Relaxed structures: amorphous Sn64Al17Zn13Hf6 oxide

A learned potential made each cell by melting and quenching, and DFT then relaxed it at 0 K.

A cell of the glass, with its volume free (Al6Hf2O64Sn23Zn5), relaxed in r2SCAN+rVV10:
100
Lattice="10.7092 0 0 0 10.7092 0 0 0 10.7092" pbc="T T T"
O 8.257 0.963 0.14
Sn 2.75 7.704 0.131
O 1.203 6.344 0.183
Sn 0.931 10.397 0.254
O 10.2 8.913 0.38
Sn 3.811 1.898 0.493
Zn 7.631 5.411 0.811
Sn 9.303 2.473 0.97
O 9.349 6.253 1.01
O 5.671 1.567 1.123
O 5.821 4.582 1.154
O 4.06 6.718 1.34
Sn 5.706 8.192 1.299
Hf 0.992 4.652 1.426
O 2.172 9.31 1.389
O 7.534 9.201 1.494
O 10.582 0.927 1.563
O 2.734 3.538 1.577
O 3.188 1.005 2.246
O 10.08 3.765 2.333
O 7.9 2.595 2.525
Al 6.391 1.697 2.732
Al 9.885 6.623 2.706
O 6.357 6.861 2.741
O 4.659 9.215 2.704
Sn 4.987 5.385 2.754
O 0.755 5.934 2.836
O 9.679 8.302 3.106
Al 2.912 9.956 3.072
Al 8.296 9.636 3.232
Sn 3.255 2.715 3.405
O 6.831 0.173 3.504
Zn 10.61 1.342 3.541
O 5.22 2.66 3.594
O 3.626 4.72 3.945
O 8.799 5.824 3.865
O 1.448 0.292 4.026
O 2.13 8.556 3.951
Hf 8.616 3.72 4.127
O 9.547 10.518 4.169
O 7.396 8.71 4.444
Sn 0.336 9.121 4.421
O 6.43 4.886 4.465
Sn 5.544 9.615 4.523
O 10.316 2.855 4.716
Sn 7.14 6.754 4.681
O 3.831 10.602 4.678
O 7.709 2.325 5.191
O 2.585 2.611 5.203
O 5.256 7.608 5.241
Zn 5.083 3.827 5.431
Sn 2.347 0.755 5.853
O 0.077 7.743 6.005
O 8.915 4.458 6.283
Al 10.509 3.259 6.421
O 1.013 9.958 6.449
O 5.289 2.161 6.474
O 8.065 7.11 6.492
Sn 7.059 1.212 6.607
O 0.76 4.778 6.606
O 6.018 10.131 6.565
O 2.844 6.862 6.677
Sn 9.913 6.151 6.83
Al 4.439 7.615 6.771
O 0.702 1.75 6.92
O 8.495 10.46 6.954
O 4.064 4.398 7.08
O 3.562 9.103 7.337
Zn 10.241 0.215 7.356
Sn 1.642 8.364 7.448
Sn 7.499 8.758 7.536
O 3.082 0.939 7.667
Sn 2.375 5.247 7.744
O 5.689 7.913 7.991
Sn 4.137 2.586 8.051
O 9.85 3.039 8.128
O 7.261 2.194 8.331
O 0.738 6.765 8.327
Sn 8.145 4.017 8.537
O 6.414 4.964 8.488
O 2.242 3.51 8.721
Sn 4.83 9.817 8.73
O 9.231 5.748 8.756
O 8.984 8.432 8.946
Sn 0.775 2.233 9.057
O 6.86 9.903 9.197
O 10.564 0.414 9.337
O 3.494 6.248 9.349
O 4.831 0.982 9.433
O 1.754 8.912 9.474
O 4.55 3.387 9.905
Sn 5.222 5.389 10.003
Sn 10.181 7.064 10.023
Zn 6.626 1.778 10.136
O 2.139 1.223 10.32
O 4.434 8.908 10.501
Sn 8.452 9.768 10.469
O 8.052 3.683 10.561
O 6.51 6.892 10.642
O 0.179 3.339 10.656

A cell of the glass, with its volume free (Al6Hf2O64Sn23Zn5), relaxed in r2SCAN+rVV10:
100
Lattice="10.6038 0 0 0 10.6038 0 0 0 10.6038" pbc="T T T"
O 9.81 4.923 0.111
O 1.95 5.746 0.082
Sn 8.399 6.419 0.162
Sn 5.043 8.296 0.263
Sn 3.178 3.54 0.397
O 5.077 10.288 0.95
O 2.924 8.489 0.992
Hf 8.544 1.203 1.088
O 1.209 3.425 1.136
O 8.927 9.924 1.109
Sn 2.96 0.056 1.21
O 1.031 0.323 1.235
Sn 6.179 4.369 1.35
Sn 0.049 9.147 1.32
O 4.248 4.765 1.444
O 9.916 7.144 1.39
O 7.781 3.226 1.564
Sn 0.652 5.551 1.564
O 3.491 2.014 1.842
O 4.907 7.228 1.997
O 7.346 5.985 2.074
O 6.959 1.031 2.545
O 6.992 8.789 2.534
O 9.496 1.779 2.875
O 2.035 6.236 2.892
O 10.374 4.586 3.04
O 0.961 8.698 2.971
O 3.632 9.939 2.996
Al 6.368 7.287 3.106
Sn 3.202 7.871 3.137
Sn 5.813 10.16 3.249
Sn 0.542 2.713 3.449
O 5.801 3.68 3.368
Sn 7.644 2.624 3.567
Zn 8.846 5.686 3.558
Sn 4.041 2.764 3.724
O 2.279 3.698 3.866
O 5.022 8.315 4.229
O 1.56 1.065 4.324
O 9.132 7.451 4.347
O 4.808 1.067 4.431
O 3.975 5.825 4.359
Al 2.282 5.381 4.548
O 8.192 4.178 4.604
O 6.851 6.547 4.757
Sn 0.297 8.326 4.82
Zn 3.056 10.424 4.879
O 2.343 8.561 5.022
O 0.893 6.289 5.172
O 6.774 9.979 5.156
O 9.816 10.208 5.329
O 10.482 2.873 5.376
O 7.595 1.848 5.47
Sn 5.469 5.268 5.535
O 4.438 3.424 5.693
Al 8.213 0.2 5.939
Al 8.387 7.05 5.928
Sn 0.547 1.022 6.132
Sn 5.521 8.596 6.149
Zn 5.672 1.118 6.303
Hf 8.743 3.477 6.527
O 2.311 4.866 6.588
O 9.096 5.527 6.555
O 4.275 10.098 6.597
O 4.865 6.819 6.749
O 10.041 7.841 6.671
O 2.352 1.596 6.907
O 6.721 4.465 6.862
Sn 0.456 5.744 7.045
O 7.295 8.007 7.006
O 9.521 1.479 7.195
Sn 3.247 3.254 7.416
O 1.158 10.002 7.386
O 7.367 0.144 7.536
Zn 3.459 6.349 7.914
O 5.069 2.005 7.991
O 10.487 4.007 7.958
Zn 2.915 10.549 7.98
O 1.488 7.004 8.28
O 7.878 2.856 8.357
Sn 0.042 8.662 8.392
O 4.302 4.601 8.496
Al 8.542 1.156 8.681
Sn 6.159 3.807 8.698
Sn 7.551 8.939 8.804
O 9.251 10.009 8.946
O 9.07 7.398 9.101
O 5.594 9.489 9.079
O 2.189 3.132 9.295
O 3.866 7.437 9.488
O 3.327 0.513 9.8
Sn 5.342 0.824 9.764
Sn 0.202 3.419 9.837
O 7.304 0.907 10.078
O 9.694 1.825 10.068
O 6.866 5.091 10.139
Al 2.254 7.4 10.174
O 0.918 8.598 10.171
O 6.956 7.829 10.431
O 5.247 2.85 10.451

A cell of the glass, with its volume free (Al6Hf2O63Sn23Zn4), relaxed in r2SCAN+rVV10:
98
Lattice="10.4312 0 0 0 10.4312 0 0 0 10.4312" pbc="T T T"
O 7.719 6.992 0.077
Al 1.224 4.39 0.353
O 0.413 6.267 0.487
O 7.884 4.451 0.599
O 7.541 9.683 0.607
O 5.225 5.867 0.797
Hf 3.737 2.482 0.97
O 9.837 8.58 1.212
O 2.445 7.765 1.345
O 0.178 0.723 1.352
Sn 3.909 9.426 1.357
O 5.065 0.802 1.492
Zn 9.03 3.104 1.556
O 2.812 4.502 1.596
Al 0.679 7.487 1.75
O 0.296 3.928 1.772
O 7.935 1.522 1.916
O 5.53 3.237 1.868
Sn 6.633 4.986 2.075
Sn 3.666 6.309 2.127
Sn 8.772 10.088 2.082
O 2.518 2.104 2.553
O 4.76 8.041 2.63
O 7.442 6.679 2.906
O 2.668 9.88 2.948
Sn 6.298 1.774 3.054
Sn 1.081 0.792 3.222
O 8.172 4.058 3.184
Sn 1.62 3.897 3.341
O 5.09 5.485 3.345
O 0.237 7.177 3.434
O 7.24 9.6 3.441
Zn 9.09 6.042 3.689
O 9.885 10.057 3.75
O 2.555 5.895 3.826
O 0.188 2.426 3.972
Sn 6.223 7.754 4.073
O 5.026 0.798 4.247
O 5.858 3.202 4.633
O 0.22 4.828 4.555
O 7.844 1.61 4.658
O 2.974 3.442 4.823
Sn 3.491 10.012 4.829
Sn 9.018 3.386 4.917
Sn 4.537 4.694 5.127
Sn 8.334 10.031 5.146
O 1.768 0.553 5.16
O 4.826 8.638 5.239
Sn 1.16 6.518 5.284
O 7.779 8.053 5.442
O 8.336 5.255 5.585
O 5.606 6.357 5.74
O 2.305 8.392 5.729
Sn 5.729 1.715 6.005
Zn 2.319 2.12 6.151
O 10.193 7.737 6.299
O 3.035 5.719 6.407
O 6.705 10.382 6.356
O 9.689 0.064 6.586
O 3.962 0.954 6.598
O 9.677 2.876 6.723
Sn 4.064 7.43 6.805
Hf 8.27 6.7 6.878
O 4.949 3.71 7.033
O 7.201 2.493 7.11
O 0.478 5.418 7.171
Sn 0.872 9.28 7.181
O 2.016 3.227 7.651
O 4.496 9.076 7.78
Al 0.301 3.673 7.9
Al 6.268 9.617 7.914
O 2.023 0.312 8.047
Sn 8.715 1.362 7.951
O 6.801 7.857 8.059
Sn 3.483 4.457 8.225
O 2.038 7.891 8.195
Al 3.789 0.177 8.355
O 4.609 6.207 8.418
O 7.509 5.204 8.452
O 7.933 10.025 8.557
O 5.459 0.674 8.745
Sn 6.463 3.507 8.697
O 9.37 7.015 8.722
O 10.312 2.003 8.907
Sn 0.898 6.469 8.876
O 0.074 9.576 9.184
O 10.192 4.505 9.433
O 7.643 2.187 9.611
O 4.65 3.411 9.628
O 2.323 5.267 9.589
Sn 5.85 7.069 9.74
Sn 8.784 8.659 9.846
Sn 1.116 0.855 9.926
Al 8.682 5.528 9.869
O 5 8.736 10.305
O 3.091 0.38 10.387
Zn 6.503 0.757 10.422
O 1.98 2.721 10.353

A cell of the glass, with its volume free (Al6Hf2O64Sn23Zn5), relaxed in r2SCAN+rVV10:
100
Lattice="10.7186 0 0 0 10.7186 0 0 0 10.7186" pbc="T T T"
Sn 7.811 3.247 0.135
O 9.16 6.746 0.054
O 6.357 4.583 0.158
O 4.721 8.196 0.209
Sn 2.026 2.438 0.27
Sn 5.802 6.419 0.277
O 10.277 10.198 0.429
Sn 10.627 8.259 0.508
O 9.364 4.336 0.966
Zn 8.514 0.165 1.097
O 3.898 5.945 1.125
O 6.832 9.789 1.082
O 3.914 2.097 1.191
O 1.963 8.67 1.196
O 7.733 1.947 1.625
O 1.005 2.789 1.853
O 6.901 6.935 1.942
Sn 8.776 6.073 2.058
O 9.569 8.103 2.275
O 9.6 0.39 2.836
O 10.65 5.78 2.758
Al 3.951 6.357 2.837
Sn 6.256 8.986 2.836
O 2.322 0.47 2.85
O 4.761 10.437 2.873
O 4.58 7.983 2.979
Sn 2.86 9.245 3.037
Zn 0.568 1.255 3.064
O 7.804 4.536 3.098
Sn 4.087 1.602 3.151
Zn 0.678 4.035 3.308
Sn 8.185 2.483 3.436
O 2.452 7.059 3.369
Al 9.664 9.477 3.497
O 4.763 5.092 3.677
O 5.959 2.526 3.775
O 0.751 8.982 3.82
O 7.884 9.475 3.817
O 10.067 2.777 4.04
Al 6.473 5.101 4.113
O 2.849 2.926 4.193
Sn 0.71 6.922 4.262
O 6.78 6.734 4.609
O 1.5 5.053 4.945
O 2.942 9.601 5.128
O 4.351 1.184 5.222
O 7.896 1.466 5.183
Zn 3.491 4.741 5.153
O 5.915 9.172 5.208
O 9.756 9.704 5.346
O 0.943 1.017 5.441
O 9.922 6.406 5.448
O 6.816 4.234 5.639
Sn 7.838 10.121 5.811
Zn 9.895 1.861 5.931
Hf 5.942 2.402 5.868
Sn 0.984 9.734 5.894
Sn 2.592 2.027 6.062
O 4.207 6.306 6.217
O 1.429 7.792 6.243
Hf 6.056 7.299 6.287
Sn 4.527 10.155 6.258
O 9.614 3.682 6.599
Sn 0.257 5.131 6.585
O 4.123 3.421 6.72
O 6.263 0.481 6.858
O 7.722 8.463 6.949
O 1.523 3.257 7.219
O 9.084 0.548 7.425
Sn 7.991 4.45 7.406
O 4.649 8.547 7.447
O 3.327 0.566 7.453
Sn 2.991 7.332 7.488
O 6.948 2.772 7.641
O 7.079 6.149 7.699
O 1.737 5.745 7.779
O 1.055 10.314 7.838
O 9.774 5.991 8.187
Sn 2.931 4.232 8.414
Sn 7.441 1.062 8.58
Sn 8.391 7.603 8.648
Al 2.725 10.453 8.96
O 3.79 6.051 9.142
O 2.536 8.606 9.078
Sn 10.34 0.04 9.168
O 8.737 3.994 9.243
O 9.96 8.703 9.153
O 7.157 9.982 9.181
O 3.57 2.743 9.563
O 6.755 7.679 9.773
O 1.58 0.797 9.929
O 8.978 1.393 9.948
O 1.289 3.991 9.877
O 4.404 10.674 9.884
Sn 10.329 5.15 10.033
O 6.376 1.967 10.078
Al 5.907 9.393 10.262
Al 4.72 1.633 10.38
O 0.99 6.629 10.6
Sn 2.904 7.341 10.665

A cell of the glass, with its volume free (Al6Hf3O63Sn22Zn4), relaxed in r2SCAN+rVV10:
98
Lattice="10.6987 0 0 0 10.6987 0 0 0 10.6987" pbc="T T T"
O 2.474 0.428 0.198
Sn 9.06 5.302 0.234
O 7.568 9.215 0.223
O 7.67 3.821 0.289
O 5.05 6.038 0.266
Sn 6.603 7.468 0.406
O 0.076 2.067 0.627
O 5.509 2.574 0.919
O 3.558 8.545 0.952
O 7.79 1.148 1.374
O 2.468 2.737 1.381
Sn 6.113 4.429 1.42
O 9.948 10.272 1.491
O 10.238 4.636 1.705
O 2.227 5.575 1.748
O 7.549 5.98 1.668
Al 8.128 10.073 1.74
Sn 3.809 6.844 1.915
O 4.877 0.08 2.103
Sn 2.979 0.804 2.105
O 0.612 7.568 2.187
O 5.912 7.835 2.32
O 8.661 8.408 2.419
Sn 10.646 2.674 2.534
O 4.611 4.998 2.608
Al 10.353 8.919 2.585
Sn 6.196 1.469 2.707
Sn 2.997 3.866 3.007
O 6.762 3.422 3.096
Sn 0.461 5.891 3.176
O 2.6 9.829 3.157
O 1.215 1.27 3.296
Zn 4.505 9.152 3.312
O 7.269 10.469 3.263
O 3.995 2.125 3.371
O 1.11 3.976 3.636
Sn 7.596 7.253 3.605
O 9.252 2.734 3.9
O 3.826 7.226 3.857
O 9.218 5.902 3.988
O 10.528 9.483 4.255
Sn 8.075 4.248 4.418
O 6.652 5.788 4.55
Zn 4.722 5.715 4.694
Sn 1.562 10.498 4.737
O 5.997 1.407 4.872
O 1.38 6.336 4.883
Al 6.915 10.116 4.943
O 3.825 3.962 5.034
O 5.304 9.444 5.044
O 7.907 8.587 5.136
Al 4.285 2.121 5.169
O 3.212 0.726 5.64
O 8.166 0.332 5.941
O 2.306 9.011 5.893
Sn 9.52 9.517 6.09
O 7.426 3.646 6.193
O 0.343 0.247 6.328
Hf 1.856 7.097 6.54
Hf 4.091 9.701 6.639
Hf 6.89 1.73 6.746
O 4.869 2.366 6.876
O 0.026 8.176 6.929
O 4.026 7.69 7.006
O 9.932 2.712 7.126
O 1.795 2.997 7.088
O 8.362 6.171 7.096
Al 0.61 1.642 7.298
O 6.027 10.541 7.349
O 3.014 5.498 7.598
Sn 3.625 3.647 7.705
O 0.46 5.99 7.665
Sn 7.462 4.712 8.04
O 8.567 8.965 8.02
Sn 0.243 4.112 8.077
O 5.456 5.008 8.235
Sn 9.568 7.183 8.342
O 6.983 2.749 8.529
O 3.445 10.018 8.59
Sn 4.409 6.681 8.691
Sn 7.007 9.785 8.997
O 0.845 1.445 9.053
O 9.217 4.399 9.093
O 3.388 2.663 9.43
O 5.695 8.159 9.355
O 8.551 0.647 9.454
Zn 4.109 0.918 9.525
O 2.601 7.221 9.498
O 7.751 6.429 9.749
O 1.239 4.148 9.822
O 0.506 9.329 9.776
O 5.887 0.47 9.932
Sn 2.445 9.169 10.121
O 10.334 6.711 10.215
Sn 10.356 0.337 10.322
Sn 7.155 1.957 10.371
Al 1.772 2.51 10.371
Zn 1.445 5.945 10.549

A cell of the glass, with its volume free (Al6Hf2O64Sn23Zn5), relaxed in r2SCAN+rVV10:
100
Lattice="10.6903 0 0 0 10.6903 0 0 0 10.6903" pbc="T T T"
O 6.414 0.724 0.066
O 6.035 7.082 0.053
O 3.187 8.607 0.099
Sn 2.788 1.55 0.167
Sn 5.928 2.712 0.212
O 0.75 5.062 0.39
Sn 7.844 7.999 0.416
O 5.941 4.634 0.509
O 1.27 0.344 0.705
O 3.997 2.958 0.912
O 0.823 7.928 1.018
O 9.493 2.011 1.233
O 6.271 9.178 1.22
O 4.196 0.299 1.315
Sn 2.649 7.188 1.431
Zn 10.633 3.837 1.543
O 8.02 5.955 1.492
O 1.64 2.673 1.924
Sn 6.094 5.946 2.019
O 6.634 2.242 2.2
Sn 5.985 0.163 2.317
O 8.707 8.105 2.283
O 4.544 7.178 2.41
Sn 0.725 0.968 2.557
O 2.276 5.537 2.603
O 8.044 0.257 2.669
Sn 3.25 3.711 2.728
Al 8.5 2.007 2.755
O 10.118 5.048 2.986
Al 8.842 6.398 3.038
O 5.13 4.49 3.108
Al 8.939 9.539 3.208
O 2.256 8.138 3.334
O 10.651 9.911 3.278
O 10.123 2.013 3.678
O 4.19 2.159 3.71
O 4.937 9.815 3.698
O 7.122 6.197 3.888
O 2.048 0.458 3.986
O 8.033 3.149 4.099
Sn 6.015 3.022 4.191
Sn 0.9 5.636 4.285
Sn 4.118 8.023 4.251
Al 1.427 9.44 4.346
O 9.946 7.057 4.379
O 2.335 3.99 4.529
O 6.151 1.062 4.737
O 8.046 9.299 4.734
Hf 3.932 0.491 4.958
O 4.218 6.13 5.093
O 2.971 9.36 5.385
Sn 9.537 2.827 5.497
O 0.188 4.293 5.709
Sn 6.181 6.039 5.756
O 1.799 6.637 5.824
O 5.666 8.056 5.819
Sn 9.07 8.036 5.916
O 0.319 9.281 5.886
O 8.923 0.978 5.997
O 6.067 3.972 5.994
Sn 7.126 10.659 6.179
Sn 1.973 3.203 6.315
O 3.415 1.837 6.458
O 7.932 6.494 6.56
O 5.046 10.352 6.595
Al 3.383 6.137 6.695
O 0.489 1.896 6.779
O 8.675 3.707 7.094
Sn 10.244 0.008 7.302
O 10.179 7.13 7.279
Al 4.84 8.71 7.297
O 8.497 9.503 7.299
Sn 1.31 7.964 7.423
O 2.679 4.661 7.497
O 3.313 7.815 7.466
O 6.62 1.321 7.623
O 5.006 6.005 7.567
Sn 6.931 3.239 7.93
Zn 4.61 1.307 7.957
Hf 9.064 5.658 8.16
O 0.874 9.644 8.471
O 10.662 4.519 8.596
O 7.171 5.099 8.704
Zn 0.029 2.666 8.8
O 5.634 8.949 8.819
O 9.76 1.082 8.925
O 5.162 3.231 9.003
O 1.347 6.843 9.089
O 3.736 0.463 9.437
Sn 1.87 4.9 9.441
O 1.887 2.803 9.524
Sn 5.357 5.635 9.516
O 8.92 6.928 9.748
O 7.754 2.731 9.862
Sn 8.469 0.892 10.426
O 3.499 5.691 10.402
Zn 1.285 9.311 10.405
Sn 4.837 9.666 10.466
Zn 10.608 6.734 10.582
O 8.866 9.671 10.598
